Relaxed structures: amorphous C56B30N14 at 2.801 g/cm³

A learned potential made each cell by melting and quenching, and DFT then relaxed it at 0 K.

A cell of the glass, at a fixed density (30 B, 56 C and 14 N atoms), relaxed in r2SCAN+rVV10:
100
Lattice="8.9096 0 0 0 8.9096 0 0 0 8.9096" pbc="T T T"
C 7.45 8.458 0.042
N 7.471 4.864 0.05
C 2.755 4.468 0.167
B 1.431 5.32 0.189
C 4.146 4.859 0.331
C 4.053 1.858 0.368
B 1.581 0.841 0.564
C 7.103 2.493 0.654
B 6.393 3.913 0.663
C 0.557 6.256 0.95
B 2.727 7.778 0.894
N 1.441 8.395 0.861
B 3.721 3.284 1.042
C 5.695 7.027 1.045
B 4.602 8.261 1.041
B 8.685 2.838 1.066
C 4.97 0.913 1.193
C 7.428 0.293 1.335
C 6.386 1.349 1.257
N 0.866 1.827 1.335
B 8.217 5.3 1.329
C 4.849 5.698 1.383
C 0.527 7.499 1.434
N 8.862 4.033 1.859
B 8.568 1.207 1.952
C 5.57 4.443 2.063
N 3.486 7.728 2.126
C 6.417 7.073 2.382
C 4.335 3.563 2.471
C 7.273 8.311 2.515
C 5.629 1.396 2.615
C 7.328 5.846 2.578
B 4.148 6.441 2.661
C 8.668 7.759 2.677
B 1.515 1.873 2.764
B 0.72 4.325 2.943
N 2.669 1.084 2.959
C 6.465 4.78 3.146
B 3.136 4.268 3.168
C 8.437 6.433 3.349
B 2.973 8.587 3.35
N 0.194 1.26 3.405
C 4.812 2.432 3.357
N 1.76 3.395 3.446
N 3.105 5.636 3.425
N 5.371 7.005 3.398
B 6.492 0.398 3.538
N 0.719 5.633 3.496
B 1.9 6.362 3.733
B 0.462 8.579 3.802
B 3.687 1.439 3.928
N 1.852 7.843 4.078
B 5.343 8.177 4.145
C 6.258 4.316 4.446
B 8.341 1.895 4.495
C 4.1 0.025 4.584
C 5.291 3.168 4.722
C 8.252 6.719 4.728
C 1.6 2.979 4.787
C 7.012 1.344 4.897
C 8.651 8.056 5.166
B 7.099 8.711 5.181
C 2.69 2.303 5.339
N 0.377 2.696 5.367
C 5.963 2.108 5.552
B 3.921 3.381 5.603
C 6.765 5.014 5.585
C 7.873 5.842 5.675
B 1.489 7.841 5.661
C 3.787 8.467 5.981
C 4.051 6.977 6.187
C 2.002 1.407 6.313
C 3.069 5.981 6.312
C 1.729 6.436 6.311
C 5.423 6.781 6.344
C 6.21 8.008 6.306
C 0.595 1.763 6.427
B 5.154 0.206 6.566
C 3.397 4.534 6.641
C 2.4 8.881 6.557
B 7.99 7.933 6.697
C 5.352 1.733 6.798
C 5.956 5.446 6.788
C 0.717 5.828 7.02
C 8.245 6.4 7.007
B 4.784 4.598 7.314
C 8.584 1.387 7.579
B 2.329 2.35 7.58
C 2.349 3.911 7.665
C 0.903 4.592 7.743
C 8.152 0.074 7.802
C 2.979 8.892 7.928
B 4.873 2.437 8.026
B 7.077 5.998 7.982
B 8.455 3.965 8.213
C 8.061 2.525 8.375
C 2.835 1.28 8.581
C 5.106 3.911 8.671
N 3.582 7.926 8.665
C 6.694 7.268 8.882

A cell of the glass, at a fixed density (30 B, 56 C and 14 N atoms), relaxed in r2SCAN+rVV10:
100
Lattice="8.9096 0 0 0 8.9096 0 0 0 8.9096" pbc="T T T"
C 0.312 8.309 0.019
N 7.962 3.177 0.076
C 1.879 4.982 0.103
C 4.21 3.653 0.213
C 1.002 5.975 0.449
C 7.034 6.087 0.512
C 7.113 0.821 0.565
B 5.091 2.328 0.746
C 2.968 3.022 0.661
C 4.649 5.142 0.729
C 2.965 1.573 0.959
C 1.944 3.891 1.013
C 6.163 4.82 1.027
B 7.7 2.179 1.063
C 0.251 5.943 1.629
C 7.893 6.698 1.691
B 0.468 8.349 1.681
C 6.721 8.882 1.875
B 4.043 1.091 1.98
C 7.939 8.105 1.998
C 1.01 3.717 2.115
B 3.814 5.319 2.099
B 2.01 1.287 2.168
B 5.515 7.936 2.221
N 4.214 8.535 2.164
C 5.225 2.037 2.27
B 3.006 7.818 2.267
C 0.109 4.758 2.382
B 6.482 4.139 2.465
C 1.726 8.651 2.491
C 7.565 2.107 2.563
N 2.945 6.395 2.609
C 6.405 1.208 2.776
C 1.038 2.402 2.824
B 7.082 6.126 2.897
N 5.811 6.746 3.035
C 5.358 3.257 3.222
B 4.041 4.126 3.244
C 7.744 4.733 3.209
C 8.659 1.916 3.342
C 2.182 2.315 3.738
C 2.184 6.136 3.724
N 2.762 3.646 4.001
B 1.624 4.686 4.018
C 1.77 8.599 4.087
C 6.051 1.027 4.238
B 5.161 6.433 4.303
C 8.502 0.947 4.375
B 2.583 1.037 4.369
C 5.723 2.549 4.581
B 8.075 4.06 4.581
C 0.426 8.835 4.605
B 4.807 0.183 4.732
C 2.038 7.172 4.714
N 0.492 4.467 4.957
C 7.228 0.592 5.069
C 4.347 5.34 5.147
N 3.793 1.119 5.17
N 4.704 7.712 5.159
B 3.604 3.869 5.341
C 4.493 2.514 5.441
B 7.009 2.949 5.445
C 8.704 7.774 5.358
C 7.347 8.031 5.49
C 5.757 5.682 5.64
B 3.484 6.706 5.578
B 6.066 7.182 5.726
C 0.955 7.034 5.79
C 7.182 1.536 6.38
B 0.179 4.579 6.376
B 6.671 4.862 6.506
N 2.702 3.98 6.611
B 3.479 1.09 6.76
N 2.062 1.671 6.765
C 1.825 2.965 6.822
C 4.647 2.176 6.888
N 8.004 5.352 6.934
N 0.593 3.39 7.129
C 2.861 6.52 7.126
C 1.381 6.853 7.07
B 0.939 0.862 7.239
C 5.885 1.387 7.215
C 8.312 1.099 7.344
N 6.089 4.058 7.519
B 2.55 5.066 7.57
B 4.82 3.415 7.752
C 3.941 8.73 7.842
C 5.426 0.154 7.89
B 8.571 2.562 7.861
C 3.784 7.215 8.004
B 8.088 6.05 8.147
C 6.516 8.087 8.096
N 1.393 0.147 8.345
C 0.511 6.895 8.324
C 7.837 0.035 8.417
C 4.718 6.47 8.75
B 2.785 0.453 8.76
C 5.89 1.348 8.773
B 6.818 4.019 8.787
C 6.058 6.984 8.819

A cell of the glass, at a fixed density (30 B, 56 C and 14 N atoms), relaxed in r2SCAN+rVV10:
100
Lattice="8.9096 0 0 0 8.9096 0 0 0 8.9096" pbc="T T T"
C 4.716 4.612 0.133
N 1.936 3.199 0.25
B 4.35 1.706 0.333
C 5.712 0.565 0.418
B 2.152 4.596 0.353
C 5.181 7.097 0.606
B 8.158 7.529 0.598
C 6.892 1.556 0.842
C 4.882 3.248 0.84
N 8.047 6.068 0.785
C 6.471 3.161 0.986
C 5.084 5.732 0.968
C 2.409 7.43 1.13
B 0.869 0.519 1.336
B 2.125 2.253 1.347
C 5.462 8.332 1.301
N 3.325 1.253 1.362
C 2.358 8.85 1.567
B 2.599 5.119 1.808
C 8.442 8.599 1.853
B 7.98 5.385 2.008
C 7.544 1.025 2.071
C 6.789 4.178 2.068
C 5.809 5.314 2.107
C 2.244 6.519 2.148
N 1.096 1.836 2.281
B 4.252 3.363 2.337
B 8.595 2.085 2.59
C 5.32 8.585 2.715
B 4.044 0.942 2.756
N 3.33 4.361 2.798
C 2.658 0.148 3.035
B 6.47 0.647 3.152
N 6.018 6.038 3.175
C 8.665 8.249 3.313
N 4.529 2.324 3.353
C 6.97 3.71 3.437
C 8.487 5.757 3.429
C 2.227 6.774 3.525
B 1.598 1.198 3.644
B 5.487 7.327 3.61
C 8.29 3.055 3.652
C 2.672 7.986 3.891
C 0.699 4.988 3.974
B 7.038 5.196 4.012
C 8.658 7.063 3.998
B 5.932 2.76 4.129
C 0.18 0.386 4.23
B 3.172 4.734 4.237
C 0.489 3.721 4.284
N 6.598 1.34 4.447
B 8.118 1.677 4.512
C 1.919 5.677 4.469
B 3.732 2.494 4.668
C 2.182 2.023 4.826
C 5.259 7.181 5.1
C 4.102 4.034 5.215
C 3.006 8.313 5.209
C 5.549 3.844 5.338
C 1.151 2.987 5.394
C 6.564 5.034 5.46
B 0.13 7.197 5.566
C 0.468 8.788 5.592
B 2.986 0.898 5.71
B 5.836 0.993 5.669
N 4.426 1.518 5.666
C 8.73 2.19 5.838
C 1.544 6.175 5.84
C 4.157 7.745 5.772
C 5.77 6.196 5.908
B 1.876 7.67 6.156
C 7.594 4.543 6.377
C 0.193 0.94 6.568
C 7.989 3.185 6.645
C 1.581 3.764 6.646
C 4.642 3.779 6.648
N 6.44 0.441 6.797
B 4.315 2.302 6.913
C 1.655 5.129 6.879
B 8.192 6.938 7.047
C 5.075 6.156 7.215
B 3.939 7.52 7.222
B 7.833 0.385 7.438
C 7.847 5.5 7.369
B 2.628 0.66 7.453
N 2.503 7.927 7.553
C 1.176 1.251 7.692
C 4.738 4.847 7.656
B 1.631 2.773 7.824
N 3.77 1.537 7.939
B 5.747 8.794 7.919
C 7.784 2.876 7.953
C 5.229 7.344 8.103
N 8.142 7.924 8.095
N 1.904 5.567 8.205
C 7.93 1.561 8.628
B 2.204 6.946 8.596
C 7.728 5.136 8.684
C 0.391 1.134 8.888
C 7.299 3.795 8.864

A cell of the glass, at a fixed density (30 B, 56 C and 14 N atoms), relaxed in r2SCAN+rVV10:
100
Lattice="8.9096 0 0 0 8.9096 0 0 0 8.9096" pbc="T T T"
C 7.188 1.595 0.237
B 0.707 2.162 0.228
B 8.478 4.147 0.202
N 0.884 5.046 0.234
C 8.481 7.265 0.186
B 7.317 6.345 0.301
C 4.522 2.575 0.356
C 8.608 0.923 0.528
C 5.021 7.319 0.738
C 3.852 1.363 0.78
B 2.014 4.146 0.877
C 5.968 6.149 0.882
B 0.766 6.682 0.921
C 5.8 8.596 0.949
N 1.649 2.813 0.979
B 5.574 3.483 0.995
C 3.267 5.048 1.009
C 2.059 7.614 1.051
C 6.88 2.464 1.45
C 7.9 3.521 1.594
C 4.464 4.393 1.846
B 2.935 6.487 1.859
B 0.183 0.745 2.008
N 4.339 7.072 2.043
C 1.585 8.699 2.104
C 3.733 1.177 2.207
B 5.296 5.787 2.3
C 6.04 0.038 2.393
C 0.631 6.414 2.582
C 2.532 0.722 2.725
C 6.293 1.631 2.666
N 4.181 3.517 2.891
C 8.158 4.141 2.9
C 1.935 5.742 2.864
B 4.644 8.26 2.874
C 7.145 8.054 3.009
B 4.791 2.059 3.066
B 8.282 5.739 3.065
C 0.889 7.794 3.151
C 8.61 1.357 3.53
B 0.765 3.613 3.543
C 1.94 4.537 3.549
C 7.075 6.66 3.63
B 8.489 8.664 3.566
C 7.204 3.543 3.846
B 3.107 3.59 3.778
C 5.855 5.766 3.819
C 7.236 2.018 3.851
C 2.153 1.273 4.085
C 0.848 2.133 4.169
N 4.395 7.907 4.207
C 6.214 4.367 4.354
B 1.568 7.749 4.51
C 4.515 1.684 4.568
C 3.151 2.227 4.629
B 4.78 6.623 4.614
B 7.28 8.182 4.627
C 2.019 0.12 5.067
B 4.786 0.16 5.051
N 6.288 0.153 5.241
B 8.021 6.858 5.315
C 5.435 3.892 5.425
N 1.691 6.537 5.352
C 6.667 1.513 5.459
C 0.461 6.094 5.606
C 5.291 2.433 5.655
C 1.061 2.406 5.865
B 2.697 2.51 6.034
N 4.292 6.255 5.968
B 2.813 6.122 6.176
C 2.708 8.763 6.295
B 0.26 1.112 6.355
N 7.692 1.627 6.447
B 4.845 4.906 6.378
N 4.148 8.732 6.423
N 7.173 6.547 6.493
B 0.442 3.507 6.725
C 0.3 5.105 6.692
C 4.131 2.37 6.854
B 4.752 7.433 7.052
C 6.357 7.532 7.129
B 7.806 5.523 7.213
B 3.881 0.944 7.335
C 0.614 8.84 7.332
C 1.94 8.417 7.439
N 2.496 5.58 7.516
B 7.684 2.197 7.758
C 1.258 5.286 7.828
C 4.683 4.644 7.863
C 6.991 8.504 7.878
C 4.377 3.178 8.035
N 8.881 3.045 8.061
C 8.478 8.536 8.375
N 7.397 4.964 8.459
C 3.636 5.589 8.504
C 4.055 7.119 8.469
C 3.413 0.547 8.705
C 2.785 8.093 8.711
C 6.38 0.397 8.884
B 5.916 4.877 8.855

A cell of the glass, at a fixed density (30 B, 56 C and 14 N atoms), relaxed in r2SCAN+rVV10:
100
Lattice="8.9096 0 0 0 8.9096 0 0 0 8.9096" pbc="T T T"
C 3.906 1.671 0.168
N 2.011 8.589 0.198
B 4.638 5.646 0.335
B 2.599 7.234 0.33
C 5.927 8.835 0.305
C 6.516 5.677 0.495
C 0.416 1.288 0.62
C 1.774 6.041 0.602
B 6.106 4.243 0.721
C 1.212 3.859 0.826
C 4.043 7.172 0.771
C 3.834 4.252 0.948
B 7.331 7.978 0.946
C 7.943 1.731 1.058
C 2.369 4.757 1.209
C 4.513 1.643 1.546
C 6.713 6.643 1.525
C 5.684 0.66 1.586
C 1.3 1.734 1.654
B 2.15 8.477 1.934
B 7.196 0.627 1.959
C 0.838 3.07 2.009
B 4.436 3.18 2.113
B 1.313 6.322 2.123
C 8.29 2.677 2.194
N 6.039 3.908 2.238
C 3.702 7.894 2.198
C 4.509 0.348 2.436
N 2.03 0.978 2.411
B 8.254 7.881 2.463
C 7.376 3.694 2.607
C 0.91 7.706 2.625
C 2.07 5.078 2.708
C 6.366 6.516 2.927
C 1.345 3.778 3.227
N 7.518 0.824 3.442
B 6.241 5.042 3.443
C 3.916 6.882 3.351
C 3.304 5.586 3.457
C 8.202 1.913 3.566
N 7.711 4.483 3.598
C 3.815 3.186 3.65
C 7.432 7.324 3.665
C 4.76 0.803 3.837
B 2.149 1.331 3.824
C 2.302 2.89 4.03
C 4.049 4.576 4.102
B 1.207 7.918 4.118
C 4.631 2.09 4.288
B 0.116 4.016 4.308
B 5.08 7.215 4.335
B 7.077 8.766 4.531
N 1.897 0.163 4.676
N 8.535 2.49 4.751
C 5.278 4.796 4.841
C 5.355 8.71 4.77
B 8.01 6.69 4.88
N 0.498 7.11 5.262
B 1.887 3.408 5.445
C 5.556 6.145 5.427
N 0.94 4.577 5.473
C 5.168 2.405 5.576
C 5.577 3.689 5.828
B 1.29 5.908 5.821
N 7.996 0.234 5.884
C 7.052 6.086 5.917
B 8.236 1.751 5.967
B 0.398 8.445 6.008
C 1.884 0.049 6.218
C 4.937 0.112 6.175
N 2.507 6.253 6.509
C 5.062 1.427 6.599
B 2.893 7.686 6.607
C 2.376 2.741 6.71
C 5.16 6.668 6.872
C 7.291 4.918 7.025
C 6.171 4.002 7.082
C 6.635 7.006 7.129
C 4.387 7.967 7.067
C 2.111 1.343 7.152
B 3.3 5.18 7.176
N 8.414 2.317 7.318
B 7.316 8.467 7.338
N 3.008 3.685 7.478
B 8.46 3.82 7.544
N 4.561 5.607 7.696
B 0.694 1.49 7.97
B 5.099 1.965 8.056
C 7.222 6.006 8.097
C 6.591 0.673 8.169
C 6.028 3.249 8.345
C 8.571 6.573 8.343
B 2.806 0.842 8.483
B 7.222 2.067 8.51
C 8.397 8.001 8.575
B 3.616 3.221 8.727
C 0.401 4.309 8.7
C 0.631 5.723 8.683
B 4.747 8.049 8.665
C 0.603 0.04 8.777
